Relaxed surfaces of Y5Ge3 (P63/mcm)

Miller indices refer to the conventional cell with roughly a = 8.5 Å, c = 6.4 Å. A slab's termination, or an adsorbate's site, needn't be the most stable one. Unless it was free, the lattice is the bulk crystal's, which may come from another functional.

A (0001) slab with O added as an adsorbate (Ge12OY20), relaxed in r2SCAN with the first 23 atoms held:
33
Lattice="8.4974 0 0 -4.2487 7.359 0 0 0 28.1823" pbc="T T F"
Y 4.249 2.453 6.559
Ge 5.173 0.123 7.995
Ge 1.768 2.817 7.995
Ge 5.804 4.419 7.995
Y -1.018 1.887 8.231
Y 3.123 5.533 8.231
Y -2.105 7.297 8.231
Y 0 4.906 9.464
Y 4.249 2.453 9.729
Ge -1.642 2.894 11.214
Ge 2.563 4.49 11.214
Ge -0.921 7.334 11.214
Y 6.407 0.009 11.278
Y 1.053 1.806 11.278
Y 5.287 5.544 11.278
Y 0 4.906 12.77
Y 4.249 2.453 12.912
Y -1.038 1.815 14.404
Y 3.196 5.553 14.404
Y -2.158 7.35 14.404
Ge 5.17 0.025 14.468
Ge 1.686 2.869 14.468
Ge 5.891 4.465 14.468
Y 0 4.906 15.987
Y 4.249 2.453 16.326
Y 6.527 0.034 17.605
Y 1.015 1.69 17.605
Y 5.205 5.636 17.605
Ge -1.618 3.031 17.707
Ge 2.433 4.443 17.706
Ge -0.815 7.245 17.706
O 0 0 18.414
Y 0 4.906 19.156
